Relaxed structures: amorphous SiO2/HfO2 with an oxide layer of 75% Ga and 25% Lu

Each slab has the added oxide between SiO2 below and HfO2 above. Learned potentials melted, quenched and relaxed it. DFT then relaxed only its middle, for up to 12 steps.

A slab (Ga6Hf24Lu2O108Si24), relaxed in r2SCAN:
164
Lattice="10.5 0 0 0 10.5 0 0 0 29" pbc="T T F"
O 4.412 6.795 5.366
O 7.144 5.593 5.467
O 6.762 8.245 5.505
O 9.366 8.758 5.514
O 7.743 0.365 5.699
O 1.712 7.989 5.696
O 9.973 4.476 5.948
O 1.966 5.513 5.902
Si 6.051 6.814 5.88
Si 2.872 6.86 6.086
Si 7.913 9.271 6.094
O 7.751 3.126 6.244
Si 8.308 4.665 6.27
Si 0.274 8.526 6.333
O 5.55 1.588 6.375
Si 7.18 1.645 6.574
Si 0.908 4.649 6.807
O 0.64 10.018 6.825
O 3.124 0.401 6.926
O 1.903 3.441 7.33
Si 4.538 0.977 7.493
O 5.881 6.712 7.492
O 10.245 7.582 7.533
O 8.402 5.485 7.668
O 3.268 7.054 7.664
O 7.734 9.245 7.743
Si 1.796 0.036 7.796
O 4.245 4.676 7.868
O 7.498 1.3 8.152
O 0.429 5.288 8.24
Si 3.195 3.532 8.342
Si 4.544 6.226 8.25
Si 9.655 6.299 8.318
O 5.365 10.351 8.343
O 4.045 2.17 8.451
O 1.057 1.199 8.69
Si 6.973 10.341 8.701
O 2.264 9.379 8.841
O 2.405 3.374 9.803
O 4.78 6.303 9.819
O 9.38 6.843 9.804
Si 1.578 1.976 10.032
O 7.271 10.056 10.221
Si 2.124 9.781 10.474
O 2.574 0.828 10.706
O 1.813 6.724 10.835
O 0.234 2.065 10.906
O 10.313 4.569 10.913
Ga 0.009 6.304 11.106
O 6.669 7.587 11.077
O 0.633 9.647 11.15
Si 5.65 6.361 11.176
O 3.221 8.88 11.443
O 6.453 5.024 11.533
Si 7.236 9.044 11.478
Si 10.006 3.262 11.72
O 8.384 3.097 11.829
Si 2.89 7.253 11.859
O 8.761 8.887 11.977
O 4.394 6.702 12.203
O 5.833 2.641 12.375
Si 7.018 3.751 12.407
Si 10.037 9.798 12.39
O 6.245 9.694 12.557
O 9.454 0.657 13.037
O 10.144 6.617 13.005
Ga 4.554 9.398 13.005
O 0.313 3.321 13.127
O 2.237 7.309 13.332
Ga 4.755 1.957 13.579
O 0.295 9.091 13.649
O 3.869 0.442 13.678
Si 0.716 7.55 13.8
O 7.359 4.261 13.912
O 6.647 6.968 14.573
Si 0.646 3.338 14.685
Lu 8.517 6.063 14.739
O 4.37 8.623 14.651
Ga 9.072 0.902 14.797
O 2.192 3.367 15.083
O 4.905 2.51 15.256
O 10.387 2.046 15.391
O 10.251 4.537 15.375
O 0.68 7.21 15.369
Ga 6.506 3.593 15.574
O 5.177 4.898 15.58
Hf 5.087 6.892 15.64
O 7.812 2.149 15.678
Ga 3.947 10.132 15.735
O 2.985 5.819 15.861
O 2.431 0.458 16.11
O 8.541 10.277 16.126
Hf 3.626 3.872 16.408
O 7.803 4.792 16.442
Si 1.928 6.893 16.375
O 8.563 7.304 16.573
O 2.865 8.191 16.705
Hf 9.282 3.348 16.797
O 5.4 10.317 16.892
Hf 7.057 0.947 17.424
O 6.127 2.869 17.482
O 5.835 6.787 17.515
Hf 9.143 8.997 17.617
O 0.637 2.868 17.686
Hf 1.906 1.161 17.847
O 1.216 6.591 17.786
O 0.496 9.749 17.844
O 3.463 2.429 17.945
Hf 7.748 6.172 18.041
O 8.712 2.021 18.292
O 4.074 4.769 18.337
O 9.238 4.727 18.542
O 7.586 9.799 18.485
Hf 2.127 8.677 18.585
O 3.161 10.337 18.815
O 9.036 7.368 19.005
Hf 5.095 2.969 19.161
Lu 5.292 9.548 19.233
Hf 0.107 6.138 19.441
Hf 4.914 6.271 19.447
O 3.766 7.843 19.374
O 5.984 1.145 19.497
Hf 10.246 2.737 19.505
O 0.977 1.249 19.785
O 6.245 4.588 19.812
O 0.946 4.38 19.947
O 6.355 7.672 19.863
O 1.049 7.829 19.988
O 10.277 2.696 21.527
O 10.276 6.195 21.527
O 10.275 9.695 21.527
O 5.023 2.697 21.551
O 5.022 6.197 21.55
O 5.022 9.696 21.551
O 2.305 2.689 21.736
O 7.55 2.699 21.735
O 2.304 6.191 21.734
O 7.549 6.196 21.735
O 2.305 9.692 21.737
O 7.547 9.697 21.737
Hf 1.191 0.941 22.015
Hf 6.435 0.947 22.032
Hf 1.19 4.44 22.012
Hf 6.435 4.446 22.033
Hf 1.19 7.942 22.012
Hf 6.435 7.945 22.033
Hf 3.77 2.69 23.134
Hf 9.027 2.696 23.115
Hf 3.769 6.19 23.132
Hf 9.027 6.194 23.115
Hf 3.77 9.69 23.134
Hf 9.026 9.695 23.115
O 5.065 0.944 23.507
O 7.879 0.948 23.55
O 10.318 0.945 23.483
O 5.066 4.444 23.509
O 10.321 4.442 23.483
O 5.066 7.942 23.508
O 7.88 7.945 23.549
O 10.319 7.946 23.482
O 2.622 0.94 23.555
O 2.622 4.441 23.55
O 7.881 4.447 23.551
O 2.622 7.94 23.551

A slab (Ga6Hf24Lu2O108Si24), relaxed in r2SCAN:
164
Lattice="10.5 0 0 0 10.5 0 0 0 29" pbc="T T F"
O 4.008 6.889 5.414
O 1.86 5.415 5.54
O 0.987 2.714 5.552
O 1.375 8.033 5.598
O 0.278 0.039 5.745
O 5.607 4.732 5.784
O 6.736 7.254 5.799
Si 2.464 6.873 6.011
O 9.162 8.438 5.952
O 5.872 1.86 6.135
Si 5.41 6.345 6.108
Si 0.933 4.253 6.173
O 9.908 4.815 6.279
Si 0.179 8.973 6.251
Si 1.073 1.298 6.404
O 6.916 9.828 6.397
O 2.594 0.757 6.625
Si 6.163 3.413 6.601
O 7.766 3.491 6.62
Si 7.649 8.38 6.59
Si 6.219 0.589 7.132
Si 8.824 4.387 7.42
O 2.664 7.051 7.631
O 1.383 4.031 7.703
O 5.21 6.527 7.707
O 4.829 0.07 7.828
O 0.377 8.959 7.849
O 0.527 1.597 7.933
Si 3.307 0.58 8.08
O 5.564 3.476 8.102
O 8.032 5.595 8.1
O 7.292 1.156 8.244
O 7.77 8.082 8.2
Si 3.836 6.4 8.558
O 3.392 2.081 8.702
Si 0.557 3.048 8.682
O 9.531 3.603 8.66
O 3.46 4.846 8.68
Si 4.21 3.451 8.966
O 2.446 10.055 9.042
Si 7.909 6.794 9.147
Si 1.016 9.399 9.256
Si 7.144 1.496 9.853
O 0.22 0.061 10.027
O 4.031 7.047 10.004
O 6.648 6.599 10.145
O 9.209 6.839 10.098
O 1.134 3.048 10.174
O 5.789 0.72 10.343
O 0.991 8.116 10.26
O 7.165 2.993 10.415
O 8.297 0.658 10.593
O 4.443 3.362 10.602
Si 5.347 7.189 10.934
Si 10.152 7.698 11.079
Si 9.626 0.068 11.188
O 5.465 8.745 11.256
O 9.385 9.024 11.622
Si 5.353 10.315 11.608
Si 1.113 3.597 11.701
Ga 3.708 2.183 11.933
O 3.893 0.384 12.006
Lu 6.244 3.998 12.024
O 1.927 4.926 12.004
O 10.033 3.596 12.207
O 5.289 6.17 12.209
O 10.134 1.028 12.393
O 10.482 6.864 12.399
O 1.995 2.541 12.656
O 6.379 0.037 12.829
Si 9.47 2.347 13.075
O 7.833 2.149 13.216
O 4.636 3.238 13.182
Lu 2.961 4.467 13.817
Si 7.362 0.672 13.893
O 6.984 5.113 13.887
Si 0.319 6.896 13.95
Ga 5.774 6.62 14.046
O 4.868 8.289 14.017
O 8.67 10.276 14.128
O 1.843 6.374 14.207
O 9.867 2.613 14.62
O 0.43 8.377 14.629
O 9.843 5.923 14.719
Hf 3.256 7.709 14.803
O 4.215 5.965 14.963
Ga 8.172 5.664 15.151
O 6.626 0.848 15.321
Ga 9.839 9.67 15.341
Ga 0.828 2.129 15.469
O 7.097 7.18 15.476
O 0.909 0.316 15.715
O 2.019 3.501 15.754
O 2.968 8.372 16.653
O 8.56 9.745 16.82
O 8.309 5.034 16.94
Hf 6.94 0.442 17.18
Ga 6.663 7.376 17.225
O 8.198 2.197 17.286
O 0.218 8.937 17.335
O 5.641 2.193 17.426
O 0.317 5.743 17.419
O 0.592 2.137 17.515
O 5.864 9.076 17.461
Hf 1.529 4.109 17.636
O 5.836 5.645 17.576
Hf 1.429 0.079 17.693
Hf 6.935 3.787 17.728
Hf 1.496 7.456 17.802
O 2.766 5.871 17.88
O 3.304 0.62 17.964
O 8.098 7.383 18.491
O 3.077 3.599 18.775
Hf 9.315 5.634 18.778
Hf 9.194 9.137 18.775
Hf 4.289 9.205 18.811
Hf 4.355 2.058 18.902
Hf 9.407 2.092 18.88
Hf 4.377 5.485 18.928
O 2.302 8.938 18.933
O 8.146 0.357 19.062
O 8.196 3.885 19.241
O 0.193 0.325 19.302
O 0.205 3.92 19.302
O 5.367 0.323 19.436
O 5.533 3.819 19.406
O 0.07 7.348 19.398
O 5 7.37 19.383
O 4.197 2.099 21.042
O 9.448 2.102 21.03
O 4.197 5.598 21.042
O 9.451 5.604 21.027
O 4.193 9.106 21.042
O 9.447 9.113 21.027
O 1.479 2.103 21.233
O 6.725 2.1 21.236
O 1.48 5.601 21.229
O 6.725 5.603 21.228
O 1.476 9.105 21.235
O 6.723 9.103 21.229
Hf 0.363 0.355 21.515
Hf 5.609 0.352 21.525
Hf 0.365 3.851 21.512
Hf 5.612 3.851 21.522
Hf 0.366 7.353 21.511
Hf 5.611 7.352 21.522
Hf 2.949 2.1 22.628
Hf 8.203 2.101 22.618
Hf 2.948 5.598 22.626
Hf 8.201 5.603 22.612
Hf 2.947 9.102 22.628
Hf 8.2 9.104 22.614
O 1.801 0.353 23.049
O 4.245 0.351 23.003
O 7.055 0.35 23.047
O 9.496 0.355 22.991
O 4.245 3.848 22.998
O 1.801 3.852 23.049
O 7.056 3.856 23.043
O 9.496 3.854 22.983
O 1.803 7.35 23.044
O 4.246 7.351 22.998
O 7.057 7.354 23.042
O 9.498 7.356 22.98

A slab (Ga6Hf24Lu2O108Si24), relaxed in r2SCAN:
164
Lattice="10.5 0 0 0 10.5 0 0 0 29" pbc="T T F"
O 7.545 0.778 5.339
O 10.329 0.141 5.455
O 1.851 8.677 5.567
O 4.796 1.503 5.683
O 2.276 0.732 5.833
O 2.401 5.958 5.785
O 6.737 3.185 5.851
Si 8.825 0.057 6.067
Si 6.364 1.635 6.096
O 4.416 7.71 6.068
O 8.548 8.969 6.062
Si 2.773 7.508 6.22
Si 1.202 10.078 6.16
O 2.776 3.269 6.343
O 6.147 5.694 6.263
Si 3.366 1.736 6.45
O 0.393 4.509 6.799
Si 2.027 4.667 6.753
Si 6.69 4.343 6.963
O 9.346 6.672 7.003
Si 5.548 6.995 7.024
Si 8.456 7.984 7.328
O 8.212 4.478 7.506
O 6.854 7.806 7.536
O 8.913 0.657 7.599
Si 9.656 5.201 7.614
O 6.475 1.238 7.678
O 2.497 7.604 7.82
O 0.888 9.844 7.751
O 3.584 1.217 7.965
O 5.593 3.934 8.105
O 2.55 5.073 8.241
O 4.798 6.534 8.384
O 9.142 8.653 8.633
Si 7.773 1.135 8.662
Si 3.217 6.475 8.73
Si 0.05 9.358 9.053
O 10.115 5.268 9.162
O 7.635 2.582 9.397
Si 6.123 3.276 9.505
Si 3.741 1.306 9.579
O 7.45 0.038 9.794
O 0.946 8.351 9.947
O 10.248 0.138 10.018
O 4.947 2.31 9.977
O 3.12 6.687 10.283
O 4.112 10.385 10.291
O 2.423 1.845 10.416
O 6.364 4.41 10.629
Si 10.166 5.197 10.764
O 1.096 4.672 11.242
O 8.919 4.41 11.408
O 10.015 6.708 11.44
Si 7.326 10.347 11.405
Si 0.694 7.903 11.47
Si 10.092 0.109 11.635
O 7.381 8.795 11.785
Si 7.369 4.358 11.89
Si 4.522 10.367 11.904
O 6.01 0.542 12.018
Si 2.191 1.652 12.03
O 8.633 0.632 12.061
O 10.17 9.038 12.097
Lu 3.77 7.054 12.179
O 0.809 0.85 12.321
O 1.824 7.666 12.513
O 3.462 0.873 12.636
O 4.531 8.951 12.581
Si 1.891 4.543 12.673
O 7.035 5.753 12.705
O 7.141 3.05 12.794
O 3.353 5.105 12.837
O 1.931 2.951 12.929
Lu 8.542 7.669 12.963
O 0.83 5.259 13.749
Ga 6.233 5.783 14.389
Ga 7.332 2.497 14.464
O 9.061 9.047 14.584
O 4.764 6.827 14.676
O 7.609 6.875 14.93
O 9.149 2.734 15.241
O 6.862 4.241 15.252
Si 1.024 5.2 15.344
O 6.578 1.349 15.634
O 1.472 3.711 15.717
Ga 0.477 2.254 15.832
Ga 8.559 4.372 15.954
O 9.991 5.546 16.019
O 2.157 6.143 16.025
Ga 4.68 8.005 16.042
Hf 8.008 8.447 15.996
O 1.784 0.986 16.088
O 6.112 9.161 16.119
Hf 6.164 0.469 17.257
O 3.906 9.378 17.375
O 10.404 2.226 17.648
O 4.555 6.971 17.63
Hf 2.57 0.421 17.73
O 8.181 7.226 17.68
O 8.025 9.797 17.709
O 8.061 4.552 17.782
Hf 2.525 5.86 17.949
O 0.774 7.228 17.882
O 4.254 4.504 17.969
O 4.585 1.471 18.098
O 0.876 4.704 18.124
O 0.707 10.066 18.121
Hf 9.716 5.963 18.249
O 7.49 1.662 18.344
Hf 9.429 0.636 18.446
Ga 5.696 5.614 18.481
O 2.338 1.967 19.089
Hf 4.087 3.059 19.347
Hf 4.343 8.427 19.301
Hf 0.743 3.171 19.379
Hf 7.958 3.271 19.392
Hf 7.814 8.35 19.374
Hf 0.873 8.477 19.399
O 2.689 7.209 19.481
O 6.146 7.036 19.563
O 6.053 9.629 19.675
O 6.067 4.147 19.756
O 9.581 7.257 19.788
O 2.698 9.727 19.785
O 9.554 1.978 19.934
O 2.575 4.361 19.895
O 9.552 4.539 19.86
O 9.466 9.725 19.907
O 0.819 3.276 21.511
O 4.321 3.276 21.508
O 7.823 3.278 21.506
O 0.812 8.527 21.503
O 4.322 8.526 21.503
O 7.832 8.528 21.503
O 0.82 0.554 21.697
O 4.321 0.551 21.699
O 7.823 0.554 21.694
O 0.818 5.802 21.699
O 4.319 5.801 21.7
O 7.82 5.803 21.695
Hf 2.567 4.686 21.993
Hf 6.07 4.687 21.99
Hf 9.568 4.685 21.991
Hf 2.568 9.94 21.986
Hf 6.073 9.939 21.985
Hf 9.571 9.935 21.988
Hf 0.82 2.02 23.093
Hf 4.321 2.023 23.09
Hf 7.823 2.021 23.088
Hf 0.817 7.274 23.087
Hf 4.32 7.273 23.087
Hf 7.822 7.273 23.086
O 2.57 0.874 23.514
O 6.072 0.874 23.513
O 9.57 0.87 23.515
O 2.57 3.316 23.466
O 6.072 3.315 23.461
O 9.566 3.313 23.464
O 2.568 6.127 23.515
O 6.07 6.125 23.513
O 9.567 6.122 23.515
O 2.566 8.566 23.454
O 6.073 8.566 23.455
O 9.571 8.565 23.466

A slab (Ga6Hf24Lu2O108Si24), relaxed in r2SCAN:
164
Lattice="10.5 0 0 0 10.5 0 0 0 29" pbc="T T F"
O 3.939 5.173 5.419
O 6.318 6.711 5.396
O 8.316 8.392 5.575
O 9.181 1.003 5.716
O 1.421 1.264 5.65
O 1.202 4.577 5.715
O 3.978 0.631 5.851
O 8.992 4.563 5.913
O 10.44 6.802 5.923
O 5.67 9.144 5.883
O 0.269 9.429 5.851
O 6.534 1.057 6.075
Si 5.37 5.598 6.088
Si 0.126 0.5 6.234
O 6.305 4.277 6.245
Si 6.825 8.054 6.158
Si 2.709 4.539 6.307
Si 9.786 8.22 6.281
Si 10.389 5.257 6.396
Si 5.329 0.082 6.526
Si 2.78 1.459 6.519
O 3.137 3.019 6.604
Si 7.97 1.132 6.798
Si 7.769 4.099 6.903
O 8.038 2.604 7.433
O 4.993 6.322 7.489
O 2.613 5.385 7.691
O 0.086 0.824 7.846
O 7.034 8.044 7.787
O 9.595 8.329 7.897
O 8.042 10.459 7.91
O 2.591 0.856 8.02
O 10.423 5.112 8.03
O 5.168 0.045 8.149
O 7.86 4.992 8.252
Si 3.793 6.082 8.532
Si 8.206 8.943 8.475
Si 1.27 0.757 8.947
O 3.078 7.473 8.973
Si 9.235 4.966 9.122
O 1.329 9.692 9.396
O 4.234 5.174 9.797
Si 4.992 10.352 9.774
Si 2.433 8.629 9.921
O 9.08 3.636 10.018
O 8.559 8.972 10.022
O 1.036 1.788 10.136
O 9.297 6.178 10.22
O 3.723 9.519 10.271
O 4.76 1.306 10.459
O 6.395 3.957 10.632
O 6.193 9.536 10.553
Si 7.894 3.611 11.134
Si 4.972 4.573 11.105
O 1.719 7.97 11.177
Si 7.548 8.996 11.258
O 7.938 2.087 11.613
Si 1.083 1.925 11.764
Si 8.795 6.288 11.763
Si 4.138 1.718 11.912
O 4.115 3.383 11.858
O 7.679 7.487 11.895
O 2.564 1.308 12.171
O 8.22 4.822 12.204
O 5.134 5.77 12.188
O 1.008 3.42 12.28
O 10.303 1.06 12.384
O 8.098 10.036 12.362
Si 8.693 1.035 12.574
O 10.054 6.572 12.802
Ga 1.339 7.387 12.75
O 5.029 1.079 13.074
O 2.736 6.234 13.161
Si 4.363 6.148 13.581
Lu 2.098 4.248 13.834
O 8.027 1.418 14.014
O 4.952 7.473 14.242
O 0.745 8.142 14.344
Ga 6.16 0.848 14.454
O 4.349 4.804 14.504
Ga 10.128 6.632 14.774
O 0.745 5.271 15.145
O 10.198 2.877 15.229
O 6.173 9.683 15.328
O 6.083 2.378 15.45
O 3.201 9.916 15.472
Ga 4.573 8.688 15.553
O 2.62 3.276 15.664
O 8.714 7.251 15.735
Ga 1.846 8.669 15.702
Hf 8.392 2.488 15.787
O 7.663 4.327 16.148
O 2.878 7.167 16.064
Hf 4.574 3.542 16.165
O 8.213 0.502 16.349
Hf 7.789 8.931 16.539
Hf 0.825 3.646 16.699
Hf 8.045 5.776 17.348
O 1.25 9.344 17.255
O 4.437 1.94 17.519
O 4.748 5.074 17.499
O 9.947 5.184 17.596
O 6.804 7.562 17.631
O 4.278 8.675 17.6
Lu 2.952 0.256 17.675
O 9.712 2.182 17.708
O 1.775 2.167 17.828
Hf 3.264 6.543 17.859
O 9.235 9.171 17.893
O 1.982 4.964 18.018
Hf 8.415 0.704 18.333
O 6.772 10.033 18.295
O 7.188 2.199 18.726
O 7.295 5.162 18.99
O 1.782 7.297 19.052
Hf 5.566 8.731 19.099
Hf 0.434 8.915 19.088
Hf 0.58 1.809 19.335
Hf 5.396 1.865 19.252
Hf 0.487 5.574 19.307
O 1.706 0.048 19.425
Ga 5.583 5.184 19.427
O 4.658 6.872 19.615
O 4.556 0.014 19.683
O 9.72 0.249 19.806
O 4.637 3.626 19.826
O 10.384 3.657 19.833
O 9.814 7.157 19.759
O 0.544 1.843 21.427
O 5.794 1.843 21.429
O 5.794 5.348 21.428
O 0.544 5.352 21.424
O 0.546 8.85 21.426
O 5.795 8.849 21.428
O 3.267 1.853 21.622
O 8.516 1.854 21.622
O 3.267 5.352 21.623
O 8.516 5.352 21.621
O 3.267 8.851 21.621
O 8.518 8.851 21.622
Hf 4.383 0.102 21.911
Hf 9.633 0.102 21.909
Hf 4.381 3.603 21.915
Hf 9.63 3.604 21.911
Hf 4.382 7.103 21.912
Hf 9.633 7.102 21.909
Hf 1.796 1.849 23.011
Hf 7.047 1.85 23.013
Hf 1.796 5.351 23.01
Hf 7.047 5.351 23.013
Hf 1.796 8.851 23.011
Hf 7.048 8.85 23.012
O 0.503 0.102 23.383
O 2.944 0.101 23.435
O 5.754 0.102 23.384
O 8.195 0.101 23.435
O 0.504 3.603 23.38
O 2.944 3.601 23.439
O 5.754 3.601 23.386
O 8.195 3.603 23.438
O 0.503 7.103 23.383
O 2.944 7.101 23.436
O 5.754 7.105 23.384
O 8.196 7.1 23.437

A slab (Ga6Hf24Lu2O108Si24), relaxed in r2SCAN:
164
Lattice="10.5 0 0 0 10.5 0 0 0 29" pbc="T T F"
O 1.486 5.811 5.29
O 2.027 2.975 5.546
O 1.448 0.438 5.584
O 0.643 8.482 5.646
O 9.312 0.175 5.965
O 3.98 1.221 5.961
O 10.128 4.132 6.043
Si 1.259 4.335 6.003
O 6.756 0.891 6.127
Si 1.515 7.2 6.199
O 5.111 9.277 6.207
Si 0.287 9.986 6.206
Si 2.407 1.551 6.28
O 3.102 7.544 6.413
Si 5.26 0.381 6.532
Si 8.188 0.898 6.939
Si 4.492 8.036 7.091
O 7.865 5.227 7.22
O 8.543 2.497 7.266
Si 9.067 4.085 7.298
O 5.612 6.841 7.286
O 1.867 4.511 7.506
O 0.76 6.857 7.605
O 0.387 9.993 7.829
O 2.063 1.444 7.91
O 5.217 0.581 8.133
Si 6.961 6.324 8.085
O 8.077 10.421 8.284
Si 0.943 5.465 8.426
O 10.018 4.666 8.549
O 7.754 7.709 8.518
O 4.125 8.691 8.548
Si 0.948 0.635 8.83
Si 7.789 9.167 9.235
Si 4.861 9.972 9.241
O 10.347 1.619 9.46
O 6.675 5.709 9.607
O 1.592 5.649 9.894
O 6.306 9.541 9.892
O 0.179 7.739 10.181
O 1.19 10.152 10.161
O 3.822 10.416 10.335
O 8.879 9.498 10.414
Si 10.45 9.212 10.741
Si 10.429 2.223 11
Si 1.179 6.754 11.005
O 9.379 3.394 11.084
Si 6.812 6.151 11.207
O 1.469 2.495 11.271
O 7.118 7.688 11.389
O 2.442 7.615 11.52
Ga 3.137 9.245 11.507
O 6.878 1.308 12.011
O 5.465 5.718 12.012
O 8.058 5.424 12.066
O 4.203 1.751 12.159
O 0.247 6.194 12.197
Lu 6.633 9.526 12.217
O 9.783 1.227 12.265
O 0.2 9.334 12.338
Ga 2.671 2.641 12.58
Si 5.614 1.897 12.794
Lu 8.3 3.069 12.789
O 4.397 9.499 12.75
O 3.36 4.3 12.886
Si 9.363 5.897 12.986
O 5.996 3.476 13.117
Si 4.864 4.764 13.184
Si 9.833 10.381 13.267
O 8.379 9.661 13.506
O 9.678 4.547 13.834
O 2.134 1.692 14.031
O 9.065 7.024 14.113
O 6.153 8.63 14.236
O 5.772 1.096 14.298
Ga 4.77 9.755 14.533
O 10.45 0.121 14.702
O 8.364 1.845 14.656
O 4.884 5.319 14.7
Ga 7.836 8.223 14.798
Si 6.964 1.498 15.43
Si 2.708 1.39 15.485
O 3.572 0.007 15.571
O 0.511 3.323 15.786
Hf 0.036 5.1 15.754
Ga 3.68 4.694 15.9
Hf 10.122 1.546 16.085
O 3.416 2.802 16.08
O 6.473 2.916 16.076
O 8.28 5.096 16.088
O 2.08 5.686 16.165
O 7.096 0.244 16.407
O 7.59 7.995 16.602
O 1.598 1.2 16.679
Si 7.668 3.756 16.828
O 8.817 2.709 17.164
O 9.577 0.344 17.651
O 4.248 4.714 17.722
O 10.073 5.376 17.696
O 4.026 8.039 17.942
Hf 8.004 9.617 17.899
Hf 8.188 6.336 17.993
O 1.59 8.23 18.006
Hf 2.685 2.724 18.142
O 7.08 4.522 18.13
O 3.666 0.828 18.188
O 9.3 8.053 18.194
Hf 2.589 6.425 18.287
Ga 2.707 9.692 18.474
O 1.899 4.523 18.594
O 0.95 2.405 18.98
O 6.323 9.799 19.058
O 6.506 6.628 19.151
O 6.198 2.595 19.374
Hf 5.413 4.474 19.373
Hf 5.15 0.993 19.547
Hf 10.121 1.077 19.538
Hf 0.06 4.547 19.52
Hf 5.17 8.032 19.514
Hf 0.197 8.258 19.555
O 1.137 10.114 19.564
O 1.154 6.475 19.773
O 3.791 2.848 19.882
O 9.056 6.05 19.909
O 3.959 6.268 19.923
O 9.225 2.868 20.034
O 8.978 9.83 19.956
O 3.867 9.68 20.051
O 5.02 1.034 21.621
O 10.267 1.044 21.609
O 5.024 4.537 21.618
O 10.269 4.541 21.612
O 5.024 8.029 21.624
O 10.272 8.038 21.613
O 2.494 1.029 21.805
O 7.74 1.044 21.813
O 2.494 4.529 21.807
O 7.742 4.546 21.817
O 2.498 8.028 21.812
O 7.742 8.041 21.816
Hf 3.61 2.781 22.098
Hf 8.855 2.794 22.097
Hf 3.612 6.277 22.102
Hf 8.857 6.293 22.102
Hf 3.61 9.78 22.103
Hf 8.855 9.793 22.096
Hf 1.02 1.032 23.193
Hf 6.272 1.039 23.206
Hf 1.021 4.529 23.196
Hf 6.271 4.539 23.208
Hf 1.022 8.03 23.197
Hf 6.273 8.037 23.211
O 2.169 2.778 23.619
O 4.977 2.789 23.575
O 7.42 2.79 23.628
O 10.228 2.789 23.569
O 2.167 6.277 23.62
O 4.974 6.281 23.584
O 7.419 6.293 23.634
O 10.226 6.287 23.575
O 2.165 9.779 23.62
O 4.974 9.786 23.582
O 7.417 9.79 23.625
O 10.225 9.793 23.567

A slab (Ga6Hf24Lu2O108Si24), relaxed in r2SCAN:
164
Lattice="10.5 0 0 0 10.5 0 0 0 29" pbc="T T F"
O 3.78 10.468 5.348
O 1.109 0.936 5.427
O 9.047 0.356 5.638
O 6.567 9.819 5.607
O 8.426 7.992 5.765
Si 2.573 0.771 6.108
Si 8.095 9.594 6.139
Si 10.237 1.318 6.262
O 10.096 2.97 6.272
O 6.473 6.124 6.264
Si 5.128 10.182 6.272
O 3.135 2.263 6.446
O 8.878 5.301 6.511
Si 7.968 6.648 6.621
O 5.051 3.951 6.792
O 5.435 1.147 6.954
Si 4.541 2.48 7.242
Si 9.962 4.317 7.234
O 4.681 8.892 7.157
Si 5.628 5.337 7.415
O 0.673 5.413 7.514
O 2.347 10.496 7.543
O 10.433 0.871 7.817
O 8.275 9.634 7.752
O 2.32 7.533 7.932
O 4.578 6.407 8.022
O 7.896 7.128 8.19
Si 3.906 7.888 8.171
Si 0.96 6.769 8.408
O 10.276 7.886 8.395
Si 1.273 0.52 8.648
O 6.603 4.826 8.613
O 9.624 3.639 8.681
Si 8.754 8.41 8.704
O 4.354 2.448 8.849
O 1.824 1.889 9.314
O 4.057 8.209 9.73
Si 3.119 2.721 9.873
O 2.724 4.296 9.947
O 1.078 9.938 9.853
O 1.186 6.412 9.958
Si 6.836 5.132 10.219
Si 9.556 3.58 10.268
O 8.405 8.709 10.251
O 8.233 4.423 10.631
O 6.796 6.698 10.662
O 9.588 2.03 10.769
Si 1.642 5.125 10.828
O 0.308 4.241 11.002
O 5.749 4.419 11.224
Si 4.392 8.664 11.203
O 3.517 2.218 11.313
Si 7.297 8.111 11.313
O 5.948 9.138 11.266
Si 1.546 9.786 11.393
O 3.264 9.918 11.391
O 1.177 8.5 12.247
O 0.877 0.535 12.282
Si 9.984 1.489 12.254
O 2.103 5.606 12.281
O 6.417 2.164 12.379
O 4.198 7.66 12.468
O 8.676 0.554 12.64
Lu 4.359 1.036 12.665
Si 6.189 3.831 12.673
O 7.842 8.016 12.797
Ga 1.172 6.833 13.209
O 10.174 2.726 13.258
O 7.461 4.562 13.294
Si 7.35 1.162 13.352
O 4.95 3.79 13.752
O 10.004 6.198 13.775
O 6.216 0.151 13.896
O 3.663 9.811 13.902
Si 3.87 8.132 13.995
O 3.105 1.973 14.25
Ga 8.908 7.657 14.228
O 7.952 2.188 14.445
Hf 9.146 4.119 14.386
O 2.375 7.645 14.45
O 10.114 9.057 14.621
Lu 1.61 9.881 14.649
Si 4.229 2.977 14.962
O 4.975 8.179 15.156
O 0.39 0.913 15.504
O 0.302 4.104 15.47
O 5.33 1.943 15.619
Hf 1.451 2.627 15.664
Hf 4.984 10.126 15.712
Ga 9.524 10.192 15.944
O 3.272 3.784 15.963
O 8.365 7.543 15.965
Ga 7.17 2.263 16.111
O 8.107 3.94 16.211
O 3.036 10.472 16.333
O 7.863 0.362 16.378
O 1.601 2.602 17.596
O 9.855 9.499 17.68
O 5.099 9.926 17.671
O 4.87 5.124 17.766
O 6.995 2.198 17.928
O 9.835 5.643 17.926
Hf 8.789 7.478 17.852
O 9.484 2.214 18.142
Ga 3.333 0.485 18.21
O 4.115 2.171 18.182
Hf 3.189 4.129 18.175
Hf 8.41 4.117 18.298
O 2.191 5.883 18.314
Hf 8.285 0.496 18.47
O 7.452 6.132 18.517
O 7.549 8.918 18.71
O 1.668 0.272 19.094
Hf 0.584 2.223 19.374
Hf 0.666 5.611 19.445
Hf 5.714 5.657 19.408
Hf 5.663 2.281 19.498
Hf 5.752 9.32 19.517
Ga 0.383 9.458 19.536
O 10.258 7.666 19.636
O 1.75 3.834 19.744
O 6.941 3.944 19.68
O 6.893 0.603 19.86
O 9.749 3.996 19.921
O 4.88 7.521 19.883
O 4.372 0.379 19.958
O 9.748 0.429 19.969
O 4.412 4.019 19.992
O 0.441 2.248 21.602
O 5.694 2.249 21.608
O 0.444 5.744 21.601
O 5.693 5.75 21.609
O 0.443 9.246 21.602
O 5.697 9.245 21.607
O 8.414 2.25 21.796
O 3.168 2.251 21.805
O 3.167 5.752 21.803
O 8.416 5.752 21.796
O 8.418 9.249 21.797
O 3.166 9.253 21.804
Hf 4.282 0.501 22.096
Hf 9.531 0.501 22.084
Hf 4.283 4.003 22.093
Hf 9.531 4 22.082
Hf 4.28 7.503 22.095
Hf 9.533 7.5 22.083
Hf 1.695 2.25 23.189
Hf 6.948 2.248 23.19
Hf 1.694 5.748 23.189
Hf 6.95 5.75 23.19
Hf 1.693 9.249 23.19
Hf 6.95 9.247 23.19
O 0.402 0.5 23.558
O 2.842 0.501 23.619
O 5.656 0.499 23.565
O 8.097 0.499 23.612
O 0.401 4.001 23.557
O 2.843 4.001 23.617
O 5.655 4.003 23.565
O 8.095 4 23.609
O 0.401 7.5 23.558
O 2.84 7.501 23.618
O 5.654 7.505 23.565
O 8.098 7.499 23.613
